Relaxed structures: amorphous Sn31Zn30Mg24Ga15 oxide

A learned potential made each cell by melting and quenching, and DFT then relaxed it at 0 K.

A cell of the glass, with its volume free (Ga6Mg10O58Sn13Zn13), relaxed in r2SCAN+rVV10:
100
Lattice="10.6702 0 0 0 10.6702 0 0 0 10.6702" pbc="T T T"
O 0.081 3.927 0.175
O 6.7 10.197 0.265
Sn 4.101 3.519 0.365
O 4.368 1.325 0.461
O 4.289 8.876 0.52
O 1.457 7.38 0.708
O 10.007 9.616 0.696
Zn 8.103 6.285 0.826
Ga 9.136 3.067 0.989
Zn 0.955 5.582 0.95
O 2.357 10.4 1.33
Sn 8.36 10.668 1.332
O 7.271 1.911 1.447
O 2.589 2.979 1.556
O 8.057 4.455 1.654
O 5.12 4.681 1.694
O 6.031 7.4 1.849
Zn 10.493 7.928 1.827
Ga 5.681 9.441 1.762
Zn 2.667 8.371 1.886
Sn 3.415 1.236 2.345
Zn 0.649 10.542 2.31
O 8.987 6.934 2.481
Sn 6.531 3.314 2.684
O 9.87 2.986 2.813
O 0.743 5.198 2.776
O 7.264 9.662 2.785
O 9.554 0.339 2.922
Mg 1.169 3.224 2.973
Mg 9.461 5.07 3.129
O 1.011 8.799 3.085
O 4.56 10.382 3.083
Sn 5.127 6.16 3.185
O 3.364 7.163 3.26
Zn 7.578 7.827 3.324
O 1.679 1.239 3.369
O 4.717 2.549 3.379
O 6.605 4.96 3.895
Mg 2.023 5.722 4.138
Sn 9.27 1.675 4.344
O 7.492 2.535 4.333
O 6.022 7.621 4.616
O 2.004 3.769 4.67
O 4.074 5.404 4.816
Zn 1.403 8.544 4.873
O 9.013 5.225 5.041
Ga 4.401 10.573 4.977
Zn 1.599 0.844 5.301
Sn 3.901 3.391 5.315
Mg 4.087 7.452 5.252
O 0.965 6.741 5.497
O 3.301 9.186 5.475
O 3.432 1.387 5.57
O 0.074 1.991 5.584
Mg 7.106 9.029 5.647
O 8.479 0.257 5.713
O 9.004 8.297 5.703
Sn 7.289 4.426 5.793
Ga 9.845 6.63 5.949
O 5.903 10.542 5.973
O 5.687 3.167 6.119
Mg 6.869 1.56 6.257
O 1 9.881 6.27
Zn 1.038 3.454 6.402
O 8.294 2.959 6.763
Sn 9.775 9.867 6.847
O 2.896 3.981 7.097
O 3.724 7.204 7.193
O 6.472 5.499 7.279
Mg 2.701 9.254 7.411
O 9.161 6.123 7.6
O 6.649 8.426 7.632
Ga 5.523 6.981 7.772
Zn 5.957 10.234 8.04
O 10.067 0.726 8.117
O 0.208 3.408 8.239
Sn 2.951 5.566 8.259
O 4.123 10.25 8.445
O 7.028 1.147 8.455
Sn 8.803 2.161 8.526
O 9.747 8.782 8.532
O 1.134 6.203 8.62
Zn 8.246 7.615 8.683
Sn 10.052 5.108 9.041
Mg 6.603 4.803 9.173
O 1.739 9.3 9.186
O 4.66 6.04 9.276
O 8.403 3.923 9.469
Mg 0.54 7.833 9.669
Zn 0.11 10.56 9.748
O 1.7 1.212 9.796
Ga 1.283 2.929 9.784
O 5.669 3.304 9.925
O 2.649 4.241 9.863
O 7.051 6.663 9.911
Sn 3.148 10.416 10.152
Mg 6.246 1.434 10.333
O 9.789 6.511 10.426
O 9.261 1.513 10.587
Zn 5.332 7.31 10.646

A cell of the glass, with its volume free (Ga6Mg10O57Sn13Zn12), relaxed in r2SCAN+rVV10:
98
Lattice="10.5048 0 0 0 10.5048 0 0 0 10.5048" pbc="T T T"
O 4.04 4.139 0.103
O 0.29 9.543 0.066
Sn 5.854 0.042 0.506
O 6.729 6.731 0.502
O 1.453 1.457 0.73
Ga 1.94 10.224 0.828
Zn 2.924 2.684 0.973
Ga 9.201 9.638 0.976
Mg 5.263 5.369 1.062
Sn 7.237 2.861 1.249
Sn 0.915 5.59 1.2
O 5.352 9.052 1.773
Mg 0.077 2.229 1.858
O 1.516 3.884 1.982
O 8.92 3.168 2.138
O 6.633 1.117 2.187
Ga 6.609 7.612 2.171
O 8.308 8.514 2.158
O 2.06 6.845 2.318
O 9.727 0.29 2.378
O 6.34 4.271 2.353
O 9.754 6.063 2.37
O 4.939 6.636 2.611
O 2.429 9.721 2.592
O 3.647 2.18 2.74
Sn 3.81 8.28 3.048
Mg 8.281 4.801 3.087
Mg 7.991 0.202 3.542
Zn 0.857 0.064 3.579
Zn 5.243 1.824 3.573
O 0.821 2.096 3.73
O 7.401 6.59 3.661
Ga 2.438 3.141 3.757
Sn 9.21 7.581 3.806
O 3.279 4.795 4.102
Mg 5.264 5.112 4.14
Sn 1.761 6.116 4.174
O 5.274 8.743 4.483
O 0.503 7.677 4.562
O 8.331 9.149 4.72
O 8.504 3.862 4.804
O 3.002 7.57 4.819
O 6.258 0.748 4.859
Ga 10.122 2.855 4.912
O 0.614 4.665 4.913
O 8.876 1.356 5.012
O 5.638 3.272 5.006
Mg 6.901 7.615 5.455
O 0.865 10.287 5.483
O 2.634 2.641 5.635
Sn 7.284 2.384 5.797
O 5.689 6.065 5.959
O 8.755 6.897 5.954
Zn 9.437 10.19 5.973
Mg 1.722 8.626 6.054
Sn 5.263 9.96 6.085
Zn 8.908 5.005 6.294
Zn 4.341 2.768 6.419
Zn 1.579 1.277 6.518
Mg 1.665 4.164 6.536
Zn 4.037 7.006 6.508
O 0.122 2.754 6.765
O 2.747 5.683 7.045
O 3.615 8.944 7
O 6.518 8.759 7.069
O 4.431 0.922 7.216
O 7.47 3.913 7.27
O 7.247 1.267 7.444
Ga 6.124 5.228 7.593
O 0.93 7.902 7.658
O 10.079 5.263 7.807
Sn 9.53 7.42 7.767
O 9.258 9.53 7.808
O 4.796 3.81 7.983
O 1.737 0.465 8.24
Zn 7.442 10.091 8.342
O 7.574 6.496 8.393
O 2 3.552 8.588
O 4.909 6.301 8.73
Sn 3.544 10.222 8.689
Mg 7.684 2.589 8.783
Sn 0.049 3.553 8.772
Sn 3.259 5.128 8.913
Zn 10.462 0.242 8.968
Mg 6.113 7.757 9.029
O 9.509 1.983 9.339
O 5.442 9.565 9.286
Zn 4.794 2.608 9.475
Zn 1.305 7.95 9.551
O 9.644 7.352 9.852
O 7.378 4.149 10.135
O 1.978 6.176 10.096
O 6.481 1.854 10.172
Sn 8.388 5.859 10.184
O 2.822 9.059 10.174
O 4.048 1.007 10.357
O 7.752 9.977 10.379
O 10.074 4.633 10.486

A cell of the glass, with its volume free (Ga6Mg10O58Sn13Zn13), relaxed in r2SCAN+rVV10:
100
Lattice="10.7077 0 0 0 10.7077 0 0 0 10.7077" pbc="T T T"
Zn 2.436 8.555 0.261
Mg 1.582 4.307 0.396
Zn 2.241 1.252 0.571
O 7.99 3.921 0.568
O 6.941 1.225 0.734
Ga 4.807 10.253 0.653
Sn 10.397 10.231 0.766
Zn 6.6 5.336 0.989
Ga 5.402 2.445 1.144
O 4.025 1.169 1.207
Ga 0.287 6.681 1.169
O 6.63 7.267 1.243
O 0.739 8.462 1.218
Zn 3.619 6.067 1.266
O 3.955 8.703 1.316
O 9.175 6.845 1.454
O 5.192 4.238 1.596
O 1.08 0.452 1.975
O 0.42 3.477 2.007
O 6.09 9.839 1.969
Sn 9.197 3.687 2.055
O 1.673 5.738 2.062
O 9.029 10.008 2.24
Sn 7.416 0.511 2.605
Sn 5.504 8.063 2.766
O 4.375 6.457 2.899
Mg 9.004 8.192 2.865
O 8.783 2.018 3.04
O 6 2.052 2.991
O 3.315 3.35 3.346
Sn 1.602 4.244 3.51
Zn 4.807 4.641 3.458
O 8.133 4.63 3.547
Ga 1.551 10.514 3.635
O 7.402 7.645 3.804
Zn 4.366 1.764 4.031
O 2.004 8.813 4.117
O 10.041 7.288 4.283
Zn 7.134 3.045 4.356
O 3.03 0.545 4.546
O 7.092 10.596 4.466
Zn 9.949 1.837 4.637
O 4.99 8.452 4.692
O 0.805 2.957 4.827
Sn 8.449 6.181 4.887
O 0.275 0.254 4.953
O 1.469 5.516 5.022
O 5.092 4.98 5.283
Sn 1.142 7.466 5.266
Mg 6.816 8.777 5.415
O 5.752 2.312 5.619
Mg 3.533 9.497 5.575
Zn 4.49 6.762 5.737
O 8.391 2.135 5.781
Mg 1.949 1.441 6.047
Zn 9.851 9.96 6.089
O 9.353 4.976 6.194
Sn 6.929 0.759 6.34
Zn 0.468 4.272 6.312
O 7.351 7.02 6.292
O 2.787 7.557 6.404
Ga 4.9 3.714 6.691
O 8.064 9.765 6.651
O 0.156 8.392 6.785
O 5.32 10.284 6.851
O 3.566 2.324 7.111
Zn 8.315 3.577 7.053
O 2.493 10.455 7.166
O 0.842 2.436 7.374
O 6.605 4.297 7.527
O 4.97 7.205 7.674
O 3.838 4.743 7.878
Mg 4.077 0.675 8.002
O 1.016 5.129 8.011
Sn 6.747 6.301 8.042
O 10.26 10.679 8.038
Mg 2.349 3.512 8.215
Mg 2.912 6.467 8.197
Sn 1.194 9.417 8.22
O 7.483 1.053 8.377
Mg 5.325 8.968 8.399
Mg 8.39 9.914 8.597
O 9.283 3.335 8.825
Ga 10.129 5.179 8.939
Sn 0.058 1.718 9.023
O 8.689 6.326 8.972
O 7.059 8.409 9.031
O 2.06 7.964 9.215
Zn 4.754 4.538 9.612
O 4.491 10.256 9.575
Sn 7.647 2.346 9.903
O 6.194 5.828 9.874
O 1.655 2.66 10.013
O 5.65 2.843 9.957
O 1.221 10.62 10.032
O 9.273 9.128 10.21
O 3.103 5.344 10.359
Sn 8.057 7.539 10.546
O 9.568 1.332 10.607
O 0.045 5.334 10.642

A cell of the glass, with its volume free (Ga6Mg10O57Sn13Zn12), relaxed in r2SCAN+rVV10:
98
Lattice="10.5647 0 0 0 10.5647 0 0 0 10.5647" pbc="T T T"
O 3.741 2.729 0.028
Zn 4.834 4.29 0.112
O 3.29 10.469 0.249
O 10.008 10.102 0.329
O 6.874 0.118 0.479
O 5.53 5.825 0.998
O 7.782 8.262 1.001
O 0.99 1.874 1.101
Zn 9.698 4.118 1.067
Mg 1.454 6.014 1.157
Zn 2.996 1.442 1.3
O 8.942 2.129 1.347
Sn 3.236 8.771 1.256
Sn 6.977 1.906 1.383
O 0.361 7.634 1.434
O 8.323 5.42 1.507
Zn 9.154 7.175 1.913
O 5.066 8.347 1.887
Mg 0.429 0.09 1.973
Mg 6.551 9.527 2.127
O 2.824 6.954 2.178
O 0.529 4.607 2.367
O 6.378 3.41 2.594
O 1.996 9.624 2.576
O 5.764 0.921 2.719
Sn 4.684 6.469 2.773
Mg 1.175 2.721 3
O 3.04 1.917 3.139
Ga 7.489 4.836 3.057
O 3.983 4.541 3.151
Ga 4.693 2.793 3.411
Mg 1.178 7.927 3.397
O 0.394 1.003 3.657
O 6.477 6.196 3.732
O 9.66 7.176 3.835
O 7.347 9.546 3.929
O 8.82 4.27 4.249
Sn 10.501 5.325 4.225
Mg 2.43 0.126 4.285
Zn 9.401 1.312 4.528
O 4.332 7.379 4.526
O 1.6 6.306 4.587
Zn 2.804 4.735 4.677
Sn 6.093 0.356 4.756
O 1.147 3.632 4.858
Zn 8.526 8.425 5.019
O 7.641 1.671 5.14
O 5.03 2.251 5.142
O 4.255 10.315 5.114
O 1.682 8.947 5.166
Sn 5.675 6.479 5.717
Mg 2.807 7.394 5.802
O 9.425 10.419 5.998
O 4.008 5.285 6.076
Mg 8.435 3.927 6.172
O 6.754 4.922 6.241
O 1.868 0.931 6.252
O 7.181 7.635 6.379
O 9.734 2.432 6.505
Ga 0.984 2.544 6.481
Zn 5.723 3.374 6.545
O 9.845 7.975 6.54
Mg 3.881 1.049 6.57
Sn 0.54 9.568 6.628
O 6.569 10.485 6.883
Sn 8.237 1.092 7.097
O 9.545 5.308 7.093
O 4.513 7.861 7.137
O 1.595 3.891 7.63
Zn 3.503 4.331 7.646
O 2.003 6.714 7.597
O 4.344 2.62 7.704
O 7.395 2.874 7.668
Sn 8.557 7.04 7.757
Ga 5.616 9.23 7.954
O 4.316 0.033 8.305
Sn 0.558 5.495 8.362
O 1.091 9.413 8.486
Sn 3.559 7.135 8.801
O 7.561 8.525 8.927
Zn 2.455 0.066 9.048
O 8.741 0.65 8.984
O 1.172 1.612 8.964
O 4.237 5.328 9.127
O 7.384 5.734 9.092
Ga 7.71 3.855 9.204
O 9.986 6.948 9.227
Zn 4.886 1.678 9.307
O 5.14 8.162 9.627
Zn 2.043 3.177 9.729
O 9.478 3.543 9.721
O 1.327 4.923 10.13
Mg 0.448 8.396 10.115
Sn 10.141 1.575 10.176
Ga 8.245 9.759 10.206
O 6.406 2.962 10.269
O 2.382 7.781 10.262
Sn 6.631 7.062 10.442

A cell of the glass, with its volume free (Ga6Mg10O57Sn13Zn12), relaxed in r2SCAN+rVV10:
98
Lattice="10.6591 0 0 0 10.6591 0 0 0 10.6591" pbc="T T T"
Sn 10.382 5.532 0.031
O 3.266 4.037 0.134
O 5.071 1.38 0.194
O 6.145 3.774 0.306
O 3.786 7.349 0.677
Zn 1.913 0.503 0.867
O 8.166 1.869 0.866
O 0.131 1.251 0.986
O 8.698 5.04 0.956
O 9.851 7.353 1.033
O 7.139 8.021 0.997
Sn 4.469 2.936 1.348
Sn 2.805 5.633 1.34
Zn 4.849 10.558 1.326
O 1.619 9.149 1.4
O 0.868 4.965 1.666
O 9.011 9.784 1.652
Sn 7.565 3.65 1.766
O 3.182 1.451 2.017
Mg 8.264 6.6 2.158
Mg 10.602 8.837 2.404
Sn 9.325 0.97 2.458
O 4.11 4.6 2.515
Zn 3.083 8.716 2.621
O 6.015 2.722 2.745
Zn 7.155 9.27 2.703
O 5.025 9.439 2.87
O 9.231 2.955 3.036
Ga 0.095 4.025 3.044
O 2.558 6.847 3.034
O 7.303 5.134 3.203
O 0.096 0.167 3.564
O 7.744 0.366 3.664
O 8.067 7.853 3.67
O 1.613 3.445 3.843
Zn 2.66 1.504 3.905
O 9.974 5.517 3.936
Mg 5.413 4.353 4.001
O 2.635 10.089 4.115
Zn 0.999 6.484 4.209
O 0.329 8.266 4.292
Zn 6.48 1.815 4.443
Zn 3.601 6.63 4.702
O 4.605 1.25 4.77
Ga 0.916 9.94 4.947
Sn 8.358 4.797 5.029
Zn 6.654 7.36 4.984
Sn 4.575 9.955 4.983
O 5.345 6.034 5.053
Mg 9.311 7.867 5.163
O 6.813 3.595 5.288
O 6.399 9.217 5.397
Ga 7.834 10.412 5.528
O 4.058 3.648 5.661
O 2.069 5.862 5.732
O 3.712 8.269 5.703
O 1.851 1.781 5.805
Sn 2.071 3.798 5.754
O 9.638 3.73 6.122
O 8.232 6.537 6.142
O 9.352 9.589 6.099
O 7.074 1.16 6.281
Zn 5.122 4.996 6.712
Mg 4.427 1.907 6.771
O 1.331 9.944 6.798
O 4.195 10.498 7.119
Zn 7.167 2.809 7.245
Ga 2.998 9.111 7.189
Ga 1.577 1.043 7.505
O 1.324 4.253 7.62
O 6.876 4.787 7.651
Mg 2.345 6.059 7.792
Sn 10.032 3.764 8.044
Zn 9.519 9.587 7.989
O 10.624 1.61 8.174
O 3.872 4.962 8.214
Ga 7.799 6.344 8.19
O 2.97 1.895 8.31
O 5.58 2.397 8.383
O 2.724 7.847 8.424
O 8.132 8.122 8.727
O 9.519 5.641 8.768
O 8.401 2.782 8.92
Mg 2.585 3.614 9.053
Mg 4.231 0.535 9.163
Mg 5.528 4.47 9.206
O 6.191 6.349 9.384
O 10.638 8.855 9.48
O 8.646 10.623 9.548
O 2.449 10.369 9.791
Mg 6.736 1.998 9.941
Sn 9.715 1.636 10.016
O 0.15 3.594 9.962
Sn 1.835 8.464 10.136
O 5.153 9.647 10.189
O 1.557 6.369 10.268
Sn 5.537 7.788 10.445
Sn 8.838 8.779 10.528

A cell of the glass, with its volume free (Ga8Mg10O59Sn12Zn13), relaxed in r2SCAN+rVV10:
102
Lattice="10.7405 0 0 0 10.7405 0 0 0 10.7405" pbc="T T T"
Sn 2.955 3.729 0.039
Sn 6.117 5.003 0.022
O 8.634 0.657 0.094
Zn 8.252 6.951 0.123
Sn 0.653 6.526 0.269
O 8.236 8.855 0.252
Ga 6.241 9.437 0.305
O 5.269 6.804 0.566
O 5.911 0.545 0.683
O 2.839 1.786 0.732
Ga 7.306 1.756 0.709
O 4.855 3.833 1.105
O 2.538 6.579 1.062
O 0.484 10.637 1.105
O 10.665 2.817 1.164
Mg 9.381 10.049 1.384
Ga 1.168 1.497 1.471
O 10.685 8.106 1.494
O 7.382 5.684 1.566
O 10.532 5.48 1.877
O 2.4 4.138 2.01
O 6.373 8.742 2.001
O 2.944 9.018 2.192
Ga 1.202 9.364 2.153
O 7.285 2.41 2.448
Zn 6.065 6.903 2.502
Ga 4.062 4.46 2.701
Sn 0.522 3.847 2.857
Zn 7.813 4.338 2.867
Ga 2.913 7.35 2.952
Mg 10.385 7.001 3.09
O 8.71 10.568 3.218
O 1.257 1.913 3.31
O 4.347 6.174 3.274
Zn 5.693 1.862 3.425
O 9.41 3.643 3.672
Sn 6.975 9.56 3.681
O 5.451 0.055 3.794
O 0.621 9.771 3.936
Mg 8.502 1.838 4.002
O 4.51 3.301 4.039
O 1.383 6.921 3.971
O 9.148 7.839 4.292
O 6.937 4.993 4.494
O 6.384 7.815 4.49
O 1.228 4.185 4.756
O 3.509 8.363 4.777
Mg 0.903 0.826 4.908
Ga 9.636 9.549 4.856
Zn 4.067 10.177 4.946
Zn 2.729 2.908 4.979
Mg 1.645 8.548 5.123
O 6.804 2.121 5.232
Zn 4.732 6.985 5.191
Zn 8.158 6.36 5.264
O 2.844 0.845 5.504
O 9.779 1.861 5.551
Zn 9.963 3.803 5.585
O 7.891 10.006 5.563
Sn 5.83 3.833 5.753
Mg 0.948 5.927 5.893
O 9.725 5.51 6.332
O 10.697 10.258 6.326
O 4.805 5.539 6.378
Zn 6.826 8.595 6.442
Mg 6.819 0.659 6.506
O 4.019 2.998 6.626
O 5.402 9.956 6.572
O 1.034 7.721 6.688
O 7.45 6.979 6.984
O 1.171 2.102 7.076
Sn 10.128 1.232 7.44
O 1.711 5.022 7.409
Sn 3.042 1.393 7.531
O 6.671 4.052 7.558
Zn 3.546 4.7 7.666
Mg 6.012 6.088 7.9
O 2.58 10.06 7.945
O 8.146 0.967 7.972
Mg 9.023 6.477 8.073
Sn 0.763 8.993 8.133
Ga 1.006 3.697 8.387
O 4.492 7.542 8.399
O 9.528 8.413 8.444
Sn 4.618 9.566 8.379
Zn 7.84 2.978 8.534
O 9.944 3.068 8.635
O 4.583 0.851 8.729
O 2.582 2.783 9.015
O 10.599 10.709 8.964
O 6.61 9.523 9.115
Sn 8.595 10.022 9.302
O 7.181 6.023 9.453
O 4.14 5.064 9.6
O 1.634 7.796 9.654
O 9.736 5.974 9.993
O 1.188 4.606 10.194
Sn 3.646 7.308 10.256
O 4.308 9.317 10.44
O 7.49 3.359 10.458
Mg 9.851 3.963 10.557
Zn 4.108 0.624 10.736
